Relaxed structures from a DFT study of the ligand transfer F* + Si(CH3)4 → CH3* + SiF(CH3)3, which hands CH3 to a top Al atom (originally bonded to 6 F) on α-AlF3(01-12) at its sixfold site

They can include metastable forms and reference structures, such as a clean host or a free molecule. Learned potentials proposed many of the starting structures, and made any amorphous part.

A slab (Al48C4F144H12Si), relaxed in r2SCAN+rVV10 with the first 56 atoms held:
209
Lattice="13.872 0 0 0.5614 13.8607 0 0 0 27.5" pbc="T T F"
F 6.68 0.451 6
F 13.616 0.451 6.001
F 3.353 3.916 6
F 10.285 3.914 6.001
F 6.958 7.379 6.001
F 13.898 7.383 6
F 3.633 10.847 6
F 10.57 10.849 6
F 1.965 0.369 7.363
F 8.901 0.369 7.363
F 3.991 1.794 7.396
F 10.927 1.794 7.397
F 5.574 3.834 7.363
F 12.509 3.834 7.362
F 0.663 5.26 7.395
F 7.6 5.259 7.396
F 2.246 7.3 7.363
F 9.181 7.299 7.362
F 4.272 8.725 7.396
F 11.207 8.725 7.395
F 5.854 10.765 7.363
F 12.791 10.765 7.363
F 0.944 12.19 7.396
F 7.88 12.19 7.396
Al 0.153 0.141 7.579
Al 7.089 0.141 7.579
Al 3.762 3.606 7.579
Al 10.697 3.606 7.58
Al 0.434 7.072 7.579
Al 7.37 7.071 7.579
Al 4.042 10.536 7.579
Al 10.978 10.537 7.579
Al 3.605 0.18 7.966
Al 10.541 0.18 7.967
Al 0.277 3.646 7.966
Al 7.214 3.645 7.967
Al 3.886 7.111 7.966
Al 10.822 7.111 7.965
Al 0.559 10.576 7.966
Al 7.494 10.576 7.966
F 6.93 1.913 8.076
F 13.866 1.913 8.076
F 2.002 3.298 8.083
F 8.938 3.297 8.086
F 3.603 5.378 8.076
F 10.539 5.378 8.075
F 5.611 6.763 8.085
F 12.546 6.763 8.082
F 7.211 8.843 8.075
F 14.147 8.843 8.077
F 2.283 10.227 8.084
F 9.219 10.228 8.083
F 3.883 12.308 8.076
F 10.819 12.308 8.077
F 5.891 13.693 8.084
F 12.827 13.693 8.084
F 4.138 3.342 9.423
F 11.079 3.338 9.421
F 0.811 6.805 9.423
F 7.749 6.801 9.418
F 4.419 10.269 9.422
F 11.359 10.265 9.422
F 1.096 13.734 9.418
F 8.009 13.755 9.464
F 3.315 0.607 9.618
F 10.233 0.607 9.613
F 6.899 4.052 9.618
F 13.834 4.073 9.614
F 3.57 7.536 9.614
F 10.509 7.535 9.614
F 7.179 10.996 9.614
F 14.116 11 9.615
F 12.4 0.601 10.866
F 0.667 2.02 10.877
F 7.603 2.008 10.946
F 2.126 4.069 10.873
F 9.066 4.059 10.867
F 4.272 5.485 10.88
F 11.211 5.481 10.879
F 5.734 7.53 10.875
F 12.673 7.529 10.878
F 0.947 8.947 10.882
F 7.884 8.939 10.869
F 2.409 10.994 10.878
F 9.349 10.984 10.875
F 4.559 12.412 10.883
F 11.508 12.405 10.872
F 5.467 0.6 10.958
Al 0.275 0.278 11.132
Al 3.878 3.744 11.139
Al 10.814 3.739 11.136
Al 0.552 7.209 11.139
Al 7.487 7.204 11.132
Al 4.163 10.674 11.138
Al 11.1 10.671 11.137
Al 7.22 0.266 11.23
Al 10.688 0.275 11.341
Al 0.414 3.748 11.348
Al 4.021 7.212 11.349
Al 10.959 7.209 11.348
Al 0.696 10.677 11.349
Al 7.633 10.666 11.343
Al 3.745 0.283 11.357
Al 7.35 3.743 11.353
F 3.484 2.049 11.613
F 10.437 2.039 11.615
F 5.593 3.43 11.618
F 12.533 3.424 11.611
F 7.098 5.511 11.598
F 14.035 5.511 11.615
F 2.268 6.889 11.613
F 9.206 6.885 11.609
F 3.77 8.975 11.613
F 10.713 8.972 11.616
F 5.878 10.34 11.609
F 12.816 10.349 11.614
F 7.386 12.411 11.631
F 14.318 12.44 11.612
F 2.548 13.817 11.596
F 9.516 13.789 11.612
F 13.849 0.745 12.87
F 3.56 4.216 12.873
F 10.507 4.212 12.871
F 7.178 7.663 12.869
F 14.117 7.674 12.879
F 3.853 11.135 12.876
F 10.789 11.14 12.875
F 6.99 0.652 12.984
F 4.076 0.003 13.075
F 0.8 3.481 13.069
F 7.759 3.528 13.063
F 4.405 6.941 13.071
F 11.353 6.936 13.068
F 1.084 10.401 13.069
F 8.025 10.355 13.059
F 11.675 13.859 13.054
F 9.108 0.64 14.397
F 4.262 2.156 14.417
F 11.227 2.151 14.392
F 5.717 4.146 14.404
F 12.661 4.118 14.425
F 0.932 5.614 14.424
F 7.891 5.614 14.437
F 2.393 7.57 14.432
F 9.336 7.573 14.401
F 4.543 9.073 14.414
F 11.493 9.075 14.404
F 6.005 11.021 14.419
F 12.944 11.036 14.417
F 1.23 12.538 14.395
F 8.18 12.477 14.4
Al 0.38 0.415 14.518
F 2.114 0.643 14.461
Al 3.981 3.89 14.518
Al 10.918 3.886 14.518
Al 7.592 7.34 14.516
Al 0.65 7.351 14.528
Al 4.259 10.811 14.523
Al 11.202 10.812 14.522
Al 7.363 0.371 14.749
Al 3.884 0.397 14.91
Al 10.843 0.402 14.87
Al 0.552 3.864 14.911
Al 7.483 3.868 14.894
Al 4.161 7.328 14.913
Al 11.095 7.333 14.905
Al 0.836 10.797 14.906
Al 7.776 10.767 14.876
F 5.636 0.049 15.027
F 7.139 2.114 15.031
F 12.632 0.075 15.088
F 0.231 2.064 15.117
F 9.299 3.548 15.102
F 2.35 3.559 15.091
F 3.839 5.533 15.136
F 10.784 5.533 15.128
F 5.962 7.015 15.087
F 12.895 7.026 15.104
F 0.52 8.998 15.134
F 7.461 8.977 15.126
F 2.631 10.477 15.094
F 9.581 10.466 15.104
F 4.118 12.447 15.144
F 11.075 12.461 15.129
F 3.638 0.814 16.506
F 10.613 0.834 16.475
F 0.268 4.265 16.5
F 7.202 4.251 16.491
F 3.889 7.75 16.499
F 10.796 7.759 16.485
F 7.477 11.13 16.487
F 0.546 11.229 16.487
H 7.944 13.047 16.622
H 8.598 0.63 16.661
C 7.67 0.169 17.006
H 6.842 0.858 17.16
H 9.717 11.306 17.87
H 10.983 12.56 17.929
C 10.124 12.136 18.453
Si 8.819 13.434 18.744
H 6.928 11.881 19.036
H 9.8 1.468 19.075
H 10.485 11.724 19.398
C 8.946 1.062 19.622
C 7.327 12.726 19.601
H 8.199 1.853 19.721
H 6.534 13.469 19.706
H 9.286 0.798 20.627
H 7.584 12.371 20.601

A slab (Al48C4F144H12Si), relaxed in r2SCAN+rVV10 with the first 56 atoms held:
209
Lattice="13.872 0 0 0.5614 13.8607 0 0 0 27.5" pbc="T T F"
F 6.68 0.451 6
F 13.616 0.451 6.001
F 3.353 3.916 6
F 10.285 3.914 6.001
F 6.958 7.379 6.001
F 13.898 7.383 6
F 3.633 10.847 6
F 10.57 10.849 6
F 1.965 0.369 7.363
F 8.901 0.369 7.363
F 3.991 1.794 7.396
F 10.927 1.794 7.397
F 5.574 3.834 7.363
F 12.509 3.834 7.362
F 0.663 5.26 7.395
F 7.6 5.259 7.396
F 2.246 7.3 7.363
F 9.181 7.299 7.362
F 4.272 8.725 7.396
F 11.207 8.725 7.395
F 5.854 10.765 7.363
F 12.791 10.765 7.363
F 0.944 12.19 7.396
F 7.88 12.19 7.396
Al 0.153 0.141 7.579
Al 7.089 0.141 7.579
Al 3.762 3.606 7.579
Al 10.697 3.606 7.58
Al 0.434 7.072 7.579
Al 7.37 7.071 7.579
Al 4.042 10.536 7.579
Al 10.978 10.537 7.579
Al 3.605 0.18 7.966
Al 10.541 0.18 7.967
Al 0.277 3.646 7.966
Al 7.214 3.645 7.967
Al 3.886 7.111 7.966
Al 10.822 7.111 7.965
Al 0.559 10.576 7.966
Al 7.494 10.576 7.966
F 6.93 1.913 8.076
F 13.866 1.913 8.076
F 2.002 3.298 8.083
F 8.938 3.297 8.086
F 3.603 5.378 8.076
F 10.539 5.378 8.075
F 5.611 6.763 8.085
F 12.546 6.763 8.082
F 7.211 8.843 8.075
F 14.147 8.843 8.077
F 2.283 10.227 8.084
F 9.219 10.228 8.083
F 3.883 12.308 8.076
F 10.819 12.308 8.077
F 5.891 13.693 8.084
F 12.827 13.693 8.084
F 4.142 3.337 9.421
F 11.075 3.343 9.424
F 0.811 6.801 9.419
F 7.748 6.805 9.423
F 4.424 10.264 9.421
F 11.355 10.269 9.423
F 8.031 13.734 9.418
F 1.073 13.753 9.459
F 3.303 0.606 9.614
F 10.251 0.609 9.618
F 6.897 4.073 9.614
F 13.833 4.054 9.617
F 3.572 7.535 9.615
F 10.506 7.535 9.614
F 7.181 11 9.615
F 14.118 10.993 9.616
F 5.466 0.603 10.874
F 0.668 2.009 10.937
F 7.604 2.021 10.878
F 2.128 4.058 10.867
F 9.061 4.07 10.875
F 4.274 5.479 10.879
F 11.207 5.484 10.883
F 5.736 7.527 10.877
F 12.67 7.53 10.877
F 0.949 8.938 10.875
F 7.883 8.947 10.88
F 2.414 10.982 10.875
F 9.347 10.995 10.879
F 4.577 12.404 10.872
F 11.496 12.412 10.883
F 12.403 0.599 10.961
Al 7.212 0.278 11.134
Al 3.877 3.737 11.136
Al 10.813 3.744 11.141
Al 0.551 7.203 11.134
Al 7.487 7.209 11.139
Al 4.165 10.67 11.136
Al 11.101 10.674 11.139
Al 0.288 0.265 11.221
Al 3.755 0.273 11.347
Al 7.349 3.749 11.348
Al 4.023 7.207 11.349
Al 0.699 10.665 11.35
Al 7.633 10.677 11.348
Al 10.68 0.283 11.355
Al 0.413 3.742 11.351
Al 10.957 7.213 11.35
F 3.5 2.038 11.616
F 10.418 2.05 11.612
F 5.596 3.423 11.611
F 12.528 3.429 11.618
F 7.099 5.512 11.615
F 14.033 5.51 11.599
F 2.269 6.883 11.61
F 9.203 6.889 11.613
F 3.778 8.971 11.616
F 10.706 8.975 11.613
F 5.881 10.347 11.613
F 12.814 10.34 11.61
F 7.382 12.44 11.613
F 14.323 12.412 11.628
F 2.583 13.785 11.605
F 9.484 13.815 11.592
F 6.928 0.747 12.875
F 3.565 4.207 12.871
F 10.496 4.212 12.878
F 7.178 7.675 12.878
F 14.113 7.658 12.874
F 3.853 11.141 12.872
F 10.793 11.136 12.876
F 0.071 0.659 12.969
F 10.989 0.01 13.077
F 0.814 3.528 13.065
F 7.74 3.482 13.068
F 4.417 6.93 13.068
F 11.34 6.939 13.071
F 1.087 10.356 13.066
F 8.024 10.398 13.067
F 4.74 13.858 13.06
F 2.182 0.651 14.395
F 4.298 2.15 14.405
F 11.184 2.156 14.432
F 5.721 4.124 14.4
F 12.646 4.142 14.423
F 7.869 5.617 14.422
F 2.398 7.566 14.397
F 9.327 7.574 14.427
F 4.558 9.07 14.398
F 11.48 9.071 14.407
F 6.01 11.032 14.41
F 12.944 11.019 14.431
F 1.259 12.476 14.392
F 8.171 12.539 14.385
Al 7.316 0.415 14.526
F 9.052 0.646 14.524
Al 3.98 3.882 14.516
Al 10.907 3.891 14.526
F 0.945 5.611 14.458
Al 0.654 7.343 14.522
Al 7.584 7.354 14.527
Al 4.268 10.808 14.515
Al 11.199 10.809 14.524
Al 0.446 0.361 14.724
Al 3.909 0.399 14.889
Al 10.83 0.391 14.915
Al 0.541 3.859 14.897
Al 7.477 3.869 14.906
Al 4.157 7.328 14.903
Al 11.094 7.331 14.912
Al 0.845 10.775 14.896
Al 7.775 10.8 14.902
F 12.583 0.031 14.969
F 0.184 2.101 15.024
F 5.7 0.068 15.092
F 7.158 2.07 15.113
F 2.358 3.538 15.095
F 9.276 3.567 15.103
F 3.845 5.527 15.13
F 10.769 5.537 15.138
F 5.958 7.025 15.103
F 12.894 7.019 15.091
F 0.531 8.978 15.136
F 7.456 9 15.136
F 2.653 10.463 15.107
F 9.569 10.475 15.095
F 11.054 12.443 15.145
F 4.143 12.453 15.135
F 3.682 0.819 16.491
F 10.665 0.78 16.529
F 0.279 4.215 16.506
F 7.169 4.275 16.49
F 3.854 7.758 16.481
F 10.818 7.758 16.496
F 0.56 11.155 16.498
F 7.481 11.241 16.479
H 1.326 1.077 16.738
H 2.011 13.105 16.746
H 13.656 0.019 16.793
C 0.855 0.125 16.974
H 12.545 1.538 18.848
H 13.941 2.617 18.786
Si 0.777 0.242 18.899
H 2.956 1.398 19.103
H 13.47 12.356 19.1
C 13.55 1.705 19.243
H 1.204 11.653 19.239
H 3.719 13.518 19.251
C 2.51 0.494 19.521
C 0.595 12.514 19.517
H 13.458 1.882 20.317
H 2.514 0.584 20.61
H 14.378 12.531 20.605

A slab (Al48CF143H3), relaxed in r2SCAN+rVV10 with the first 56 atoms held:
195
Lattice="13.872 0 0 0.5614 13.8607 0 0 0 27.5" pbc="T T F"
F 6.68 0.451 6
F 13.616 0.451 6.001
F 3.353 3.916 6
F 10.285 3.914 6.001
F 6.958 7.379 6.001
F 13.898 7.383 6
F 3.633 10.847 6
F 10.57 10.849 6
F 1.965 0.369 7.363
F 8.901 0.369 7.363
F 3.991 1.794 7.396
F 10.927 1.794 7.397
F 5.574 3.834 7.363
F 12.509 3.834 7.362
F 0.663 5.26 7.395
F 7.6 5.259 7.396
F 2.246 7.3 7.363
F 9.181 7.299 7.362
F 4.272 8.725 7.396
F 11.207 8.725 7.395
F 5.854 10.765 7.363
F 12.791 10.765 7.363
F 0.944 12.19 7.396
F 7.88 12.19 7.396
Al 0.153 0.141 7.579
Al 7.089 0.141 7.579
Al 3.762 3.606 7.579
Al 10.697 3.606 7.58
Al 0.434 7.072 7.579
Al 7.37 7.071 7.579
Al 4.042 10.536 7.579
Al 10.978 10.537 7.579
Al 3.605 0.18 7.966
Al 10.541 0.18 7.967
Al 0.277 3.646 7.966
Al 7.214 3.645 7.967
Al 3.886 7.111 7.966
Al 10.822 7.111 7.965
Al 0.559 10.576 7.966
Al 7.494 10.576 7.966
F 6.93 1.913 8.076
F 13.866 1.913 8.076
F 2.002 3.298 8.083
F 8.938 3.297 8.086
F 3.603 5.378 8.076
F 10.539 5.378 8.075
F 5.611 6.763 8.085
F 12.546 6.763 8.082
F 7.211 8.843 8.075
F 14.147 8.843 8.077
F 2.283 10.227 8.084
F 9.219 10.228 8.083
F 3.883 12.308 8.076
F 10.819 12.308 8.077
F 5.891 13.693 8.084
F 12.827 13.693 8.084
F 4.14 3.343 9.425
F 11.076 3.343 9.428
F 0.812 6.803 9.418
F 7.75 6.804 9.42
F 4.419 10.273 9.426
F 11.367 10.257 9.411
F 8.008 13.752 9.431
F 1.078 13.754 9.463
F 3.289 0.592 9.623
F 10.256 0.623 9.606
F 6.907 4.059 9.619
F 13.832 4.052 9.617
F 3.571 7.536 9.615
F 10.507 7.521 9.617
F 7.175 10.998 9.608
F 14.121 11.002 9.616
F 9.356 10.99 10.849
F 5.447 0.607 10.868
F 12.404 0.596 10.945
F 7.609 2.013 10.934
F 2.126 4.065 10.864
F 9.069 4.062 10.887
F 4.272 5.486 10.888
F 11.2 5.469 10.92
F 5.736 7.537 10.872
F 12.668 7.525 10.873
F 0.95 8.945 10.864
F 7.894 8.947 10.862
F 2.414 10.992 10.89
F 4.568 12.413 10.897
F 11.52 12.404 10.862
F 0.663 2.01 10.954
Al 3.877 3.743 11.142
Al 10.814 3.727 11.148
Al 0.553 7.211 11.132
Al 7.487 7.214 11.134
Al 4.17 10.676 11.145
Al 11.103 10.665 11.116
Al 0.284 0.269 11.216
Al 7.188 0.273 11.177
Al 10.674 0.267 11.322
Al 0.701 10.669 11.349
Al 7.639 10.675 11.332
Al 3.753 0.282 11.375
Al 7.349 3.75 11.357
Al 0.415 3.752 11.351
Al 4.024 7.216 11.351
Al 10.956 7.207 11.351
F 9.49 13.749 11.522
F 3.491 2.047 11.621
F 10.434 2.025 11.607
F 5.595 3.43 11.614
F 12.531 3.425 11.619
F 7.096 5.521 11.602
F 14.029 5.518 11.597
F 2.269 6.891 11.613
F 9.203 6.891 11.616
F 3.773 8.978 11.618
F 10.709 8.971 11.608
F 5.888 10.334 11.608
F 12.815 10.339 11.604
F 7.368 12.421 11.601
F 14.318 12.421 11.634
F 2.568 13.807 11.645
F 10.802 11.144 12.847
F 6.814 0.681 12.903
F 10.497 4.116 12.919
F 3.554 4.208 12.877
F 7.184 7.702 12.868
F 14.114 7.686 12.866
F 3.87 11.149 12.881
F 13.884 0.674 12.996
F 8.073 10.402 13.04
F 4.154 0.03 13.104
F 11.078 0.013 13.068
F 0.815 3.539 13.063
F 7.757 3.539 13.071
F 11.347 6.923 13.069
F 4.425 6.953 13.07
F 1.063 10.362 13.069
F 9.007 0.967 13.717
F 5.716 4.168 14.338
F 11.525 9.071 14.34
F 6.063 11.063 14.346
F 8.297 12.579 14.308
F 12.609 3.982 14.42
F 0.922 5.634 14.389
F 7.874 5.667 14.407
F 2.409 7.582 14.403
F 9.349 7.595 14.421
F 4.6 9.093 14.403
F 1.282 12.481 14.351
F 4.291 2.176 14.476
Al 3.989 3.911 14.527
Al 0.666 7.37 14.512
Al 7.597 7.403 14.521
Al 4.318 10.829 14.52
Al 11.203 10.788 14.486
F 12.929 11.08 14.495
Al 7.455 0.477 14.58
F 2.213 0.585 14.574
Al 10.875 3.892 14.584
Al 0.474 0.388 14.7
Al 10.338 0.393 14.742
F 11.01 2.086 14.795
H 12.768 13.745 14.79
Al 0.565 3.897 14.897
Al 7.443 3.934 14.894
Al 11.117 7.35 14.897
Al 4.178 7.357 14.91
Al 0.891 10.796 14.903
Al 7.817 10.857 14.853
Al 4.005 0.397 14.977
F 10.93 12.471 15.025
F 5.806 0.096 15.132
F 0.37 2.14 15.068
F 7.181 2.152 15.077
F 2.371 3.634 15.125
F 10.825 5.55 15.15
F 3.88 5.564 15.135
F 12.911 7.041 15.089
F 5.979 7.068 15.11
F 0.538 9.006 15.129
F 7.479 9.049 15.117
F 9.602 10.442 15.083
F 2.688 10.478 15.083
F 9.242 3.664 15.165
F 4.236 12.445 15.183
C 12.692 0.07 15.757
F 8.939 0.412 15.885
H 12.385 0.971 16.277
F 7.536 11.319 16.423
H 13.194 13.034 16.364
F 0.205 4.346 16.461
F 7.097 4.352 16.468
F 3.866 7.793 16.483
F 10.844 7.816 16.469
F 0.618 11.179 16.502
F 3.769 0.8 16.573
